Relaxed structures: P-3m1 Ge2Sb2Te5(0001) on C2/c YNbO4(010)

5 cells of Ge2Sb2Te5(0001) on 3 of YNbO4(010), with [1-100] along [102]; the film is strained by +4.3% and −1.4% in the plane and −1.1% along its normal. The learned potential PET-MAD placed the film on the substrate, for up to three pairs of terminations. DFT then relaxed up to 6 Å on each side of the interface, with the rest of the substrate held and the rest of the film rigid, and the same atoms of each slab alone.

The interface (20 Ge, 24 Nb, 96 O, 20 Sb, 50 Te and 24 Y atoms), relaxed in r2SCAN+rVV10:
234
Lattice="5.4743 5.2699 0 -9.7445 5.2699 0 0 0 69.12" pbc="T T F"
O -4.921 4.184 7.213
O 0.152 4.184 7.213
O -6.953 6.367 7.211
O -1.88 6.367 7.211
O 3.193 6.367 7.211
O -4.519 9.454 7.213
Y -3.603 2.636 8.202
Y 1.469 2.636 8.202
Y -3.202 7.906 8.202
Nb -5.94 5.272 8.267
Nb -0.867 5.273 8.267
Nb 4.206 5.273 8.267
O -0.041 1.264 9.094
O -7.162 4.005 9.088
O -2.089 4.005 9.088
O 2.984 4.005 9.088
O -4.713 6.534 9.094
O 0.36 6.534 9.094
O -4.572 3.956 9.9
O 0.501 3.956 9.9
O -7.303 6.584 9.9
O -2.23 6.584 9.9
O 2.843 6.584 9.9
O -4.171 9.226 9.9
Nb -8.476 5.271 10.675
Nb -3.404 5.271 10.675
Nb 1.669 5.271 10.675
Y -1.066 2.635 10.923
Y -5.737 7.906 10.923
Y -0.665 7.906 10.923
O 0.061 0.844 11.8
O -7.269 4.426 11.797
O -2.196 4.426 11.797
O 2.877 4.426 11.797
O -4.61 6.114 11.8
O 0.463 6.114 11.8
O -2.41 1.791 12.683
O -4.798 3.478 12.683
O 0.274 3.479 12.683
O -7.081 7.061 12.683
O -2.008 7.061 12.683
O -4.397 8.749 12.683
Y -5.94 5.27 13.581
Y -0.867 5.27 13.581
Y 4.206 5.27 13.581
Nb -3.604 2.635 13.823
Nb 1.469 2.635 13.823
Nb -3.203 7.905 13.823
O 0.308 1.34 14.643
O -2.443 3.93 14.643
O 2.63 3.93 14.643
O -4.363 6.609 14.643
O 0.71 6.609 14.643
O -2.042 9.2 14.643
O -2.228 1.339 15.337
O -4.98 3.93 15.337
O 0.093 3.93 15.337
O -6.9 6.609 15.337
O -1.827 6.609 15.337
O -4.578 9.2 15.337
Nb -1.068 2.635 16.157
Nb -5.739 7.905 16.157
Nb -0.666 7.905 16.157
Y -8.476 5.27 16.399
Y -3.403 5.27 16.399
Y 1.67 5.27 16.399
O 0.127 1.791 17.297
O -2.262 3.478 17.297
O 2.811 3.479 17.297
O -4.545 7.061 17.297
O 0.528 7.061 17.297
O -1.861 8.749 17.297
O -4.745 4.426 18.147
O 0.327 4.426 18.147
O -7.134 6.114 18.147
O -2.061 6.114 18.147
O 3.012 6.114 18.147
O -4.344 9.696 18.147
Y -3.604 2.635 19.045
Y 1.469 2.635 19.045
Y -3.203 7.905 19.045
Nb -5.94 5.27 19.286
Nb -0.867 5.27 19.286
Nb 4.206 5.27 19.286
O -0.108 1.296 20.106
O -7.101 3.974 20.106
O -2.028 3.975 20.106
O 3.045 3.975 20.106
O -4.779 6.565 20.106
O 0.294 6.565 20.106
O -4.564 3.974 20.801
O 0.509 3.975 20.801
O -7.316 6.565 20.801
O -2.243 6.565 20.801
O 2.83 6.565 20.801
O -4.163 9.244 20.801
Nb -8.476 5.27 21.621
Nb -3.403 5.27 21.621
Nb 1.67 5.27 21.621
Y -1.068 2.635 21.862
Y -5.739 7.905 21.862
Y -0.666 7.905 21.862
O 0.074 0.844 22.76
O -7.282 4.426 22.76
O -2.209 4.426 22.76
O 2.864 4.426 22.76
O -4.598 6.114 22.76
O 0.475 6.114 22.76
O -2.406 1.782 23.627
O -4.801 3.485 23.622
O 0.269 3.486 23.637
O -7.08 7.055 23.625
O -2.002 7.055 23.642
O -4.402 8.756 23.64
Y -5.941 5.269 24.513
Y -0.865 5.268 24.523
Y 4.206 5.273 24.521
Nb -3.607 2.633 24.757
Nb 1.473 2.634 24.763
Nb -3.202 7.907 24.771
O 0.283 1.336 25.54
O -2.417 3.934 25.533
O 2.656 3.938 25.541
O -4.389 6.6 25.538
O 0.684 6.603 25.539
O -2.018 9.212 25.542
O -2.304 1.351 26.322
O -4.901 3.908 26.306
O 0.168 3.92 26.346
O -6.985 6.633 26.312
O -1.91 6.631 26.357
O -4.491 9.176 26.354
Nb -1.074 2.635 27.125
Nb -5.743 7.898 27.127
Nb -0.659 7.909 27.129
Y -8.464 5.284 27.277
Y -3.42 5.254 27.263
Y 1.679 5.274 27.279
O -0.062 1.568 28.204
O -2.114 3.68 28.196
O 2.989 3.693 28.205
O -4.768 6.79 28.197
O 0.366 6.854 28.204
O -1.643 9.007 28.204
Te -4.657 3.998 30.731
Te -0.526 4.987 30.74
Te 3.518 6.046 30.72
Te -7.521 7 30.715
Te -3.374 8.148 30.758
Sb -2.278 3.351 32.373
Sb 1.836 4.459 32.441
Sb -9.228 5.447 32.43
Sb -5.126 6.512 32.391
Sb -0.972 7.599 32.401
Te 0.028 2.492 34.423
Te -6.933 4.606 34.39
Te -2.764 5.671 34.4
Te 1.36 6.707 34.394
Te -5.585 8.823 34.443
Ge -1.668 0.954 36.079
Ge -4.471 4.116 36.079
Ge -0.333 5.17 36.079
Ge -7.274 7.278 36.079
Ge -3.136 8.332 36.079
Te -2.24 3.203 37.793
Te 1.899 4.257 37.793
Te -9.181 5.311 37.793
Te -5.043 6.365 37.793
Te -0.904 7.419 37.793
Ge 0.157 2.713 39.503
Ge -6.785 4.82 39.503
Ge -2.646 5.875 39.503
Ge 1.492 6.929 39.503
Ge -5.449 9.036 39.503
Te -4.531 3.927 41.149
Te -0.392 4.981 41.149
Te 3.746 6.035 41.149
Te -7.334 7.088 41.149
Te -3.195 8.143 41.149
Sb -2.14 3.351 43.154
Sb 1.999 4.405 43.154
Sb -9.082 5.458 43.154
Sb -4.943 6.512 43.154
Sb -0.804 7.566 43.154
Te 0.159 2.536 44.827
Te -6.783 4.644 44.827
Te -2.644 5.698 44.827
Te 1.495 6.752 44.827
Te -5.447 8.86 44.827
Te -4.593 3.949 47.883
Te -0.454 5.003 47.883
Te 3.684 6.057 47.883
Te -7.396 7.111 47.883
Te -3.257 8.165 47.883
Sb -2.216 3.356 49.562
Sb 1.922 4.41 49.562
Sb -9.158 5.464 49.562
Sb -5.019 6.518 49.562
Sb -0.881 7.572 49.562
Te 0.068 2.528 51.57
Te -6.873 4.636 51.57
Te -2.735 5.69 51.57
Te 1.404 6.744 51.57
Te -5.538 8.852 51.57
Ge -1.668 0.954 53.212
Ge -4.471 4.116 53.212
Ge -0.333 5.17 53.212
Ge -7.274 7.278 53.212
Ge -3.136 8.332 53.212
Te -2.24 3.203 54.927
Te 1.899 4.257 54.927
Te -9.181 5.311 54.927
Te -5.043 6.365 54.927
Te -0.904 7.419 54.927
Ge 0.157 2.713 56.637
Ge -6.785 4.82 56.637
Ge -2.646 5.875 56.637
Ge 1.492 6.929 56.637
Ge -5.449 9.036 56.637
Te -4.494 3.917 58.295
Te -0.355 4.971 58.295
Te 3.783 6.025 58.295
Te -7.297 7.079 58.295
Te -3.158 8.133 58.295
Sb -2.062 3.342 60.286
Sb 2.077 4.396 60.286
Sb -9.004 5.45 60.286
Sb -4.865 6.504 60.286
Sb -0.726 7.558 60.286
Te 0.248 2.512 61.963
Te -6.693 4.62 61.963
Te -2.554 5.674 61.963
Te 1.584 6.728 61.963
Te -5.357 8.836 61.963

The strained slab of P-3m1 Ge2Sb2Te5(0001) alone (20 Ge, 20 Sb and 50 Te atoms), relaxed in r2SCAN+rVV10:
90
Lattice="5.4743 5.2699 0 -9.7445 5.2699 0 0 0 44.8" pbc="T T F"
Te -4.706 3.931 6.792
Te -0.567 4.984 6.793
Te 3.572 6.038 6.794
Te -7.507 7.092 6.792
Te -3.37 8.149 6.792
Sb -2.3 3.346 8.473
Sb 1.84 4.398 8.472
Sb -9.239 5.454 8.472
Sb -5.101 6.506 8.47
Sb -0.963 7.561 8.472
Te 0.019 2.51 10.466
Te -6.921 4.617 10.465
Te -2.783 5.672 10.466
Te 1.357 6.725 10.465
Te -5.584 8.834 10.463
Ge -1.666 0.942 12.124
Ge -4.469 4.104 12.124
Ge -0.33 5.158 12.124
Ge -7.272 7.266 12.124
Ge -3.133 8.32 12.124
Te -2.237 3.191 13.838
Te 1.902 4.245 13.838
Te -9.179 5.299 13.838
Te -5.04 6.353 13.838
Te -0.901 7.407 13.838
Ge 0.159 2.701 15.549
Ge -6.782 4.809 15.549
Ge -2.643 5.863 15.549
Ge 1.495 6.917 15.549
Ge -5.446 9.025 15.549
Te -4.528 3.915 17.195
Te -0.39 4.969 17.195
Te 3.749 6.023 17.195
Te -7.331 7.077 17.195
Te -3.193 8.131 17.195
Sb -2.137 3.339 19.199
Sb 2.001 4.393 19.199
Sb -9.079 5.447 19.199
Sb -4.94 6.501 19.199
Sb -0.802 7.555 19.199
Te 0.162 2.525 20.873
Te -6.78 4.633 20.873
Te -2.641 5.686 20.873
Te 1.497 6.741 20.873
Te -5.444 8.848 20.873
Te -4.59 3.937 23.928
Te -0.452 4.991 23.928
Te 3.687 6.045 23.928
Te -7.393 7.099 23.928
Te -3.255 8.153 23.928
Sb -2.214 3.345 25.607
Sb 1.925 4.399 25.607
Sb -9.155 5.453 25.607
Sb -5.017 6.507 25.607
Sb -0.878 7.561 25.607
Te 0.071 2.516 27.615
Te -6.871 4.624 27.615
Te -2.732 5.678 27.615
Te 1.406 6.732 27.615
Te -5.535 8.84 27.615
Ge -1.666 0.942 29.258
Ge -4.469 4.104 29.258
Ge -0.33 5.158 29.258
Ge -7.272 7.266 29.258
Ge -3.133 8.32 29.258
Te -2.237 3.191 30.972
Te 1.902 4.245 30.972
Te -9.179 5.299 30.972
Te -5.04 6.353 30.972
Te -0.901 7.407 30.972
Ge 0.159 2.701 32.682
Ge -6.782 4.809 32.682
Ge -2.643 5.863 32.682
Ge 1.495 6.917 32.682
Ge -5.446 9.025 32.682
Te -4.491 3.906 34.34
Te -0.353 4.96 34.34
Te 3.786 6.014 34.34
Te -7.294 7.068 34.34
Te -3.156 8.122 34.34
Sb -2.059 3.33 36.331
Sb 2.079 4.384 36.331
Sb -9.001 5.438 36.331
Sb -4.862 6.492 36.331
Sb -0.724 7.546 36.331
Te 0.251 2.5 38.008
Te -6.691 4.608 38.008
Te -2.552 5.662 38.008
Te 1.587 6.716 38.008
Te -5.355 8.824 38.008
